Relaxed structures from a DFT study of the gas-phase oxidative addition Ir(EtCp) + Si2H6 → Ir(EtCp)(SiH3)2

They can include metastable forms and fragments. Learned potentials proposed many of the starting structures.

A free molecule (7 C, 15 H, 1 Ir and 2 Si atoms, singlet), relaxed in ωB97X-D3(BJ):
25
pbc="F F F"
Ir 0.844 -0.839 -0.243
C -1.706 1.411 1.004
H -0.992 1.911 1.679
H -2.693 1.868 1.168
H -1.761 0.354 1.301
C -1.292 1.546 -0.459
H -2.01 1.015 -1.103
H -1.321 2.608 -0.765
C 0.086 1.034 -0.773
C 0.5 0.466 -2.045
H -0.162 0.21 -2.871
C 1.884 0.224 -1.962
H 2.484 -0.284 -2.718
C 2.397 0.752 -0.715
H 3.437 0.736 -0.394
C 1.304 1.272 0.007
H 1.345 1.743 0.988
Si 0.77 -1.375 2.04
H -0.544 -1.223 2.727
H 1.18 -2.804 2.246
H 1.728 -0.554 2.849
Si -1.034 -2.239 -0.416
H -1.756 -2.638 0.828
H -2.084 -1.666 -1.317
H -0.602 -3.528 -1.054
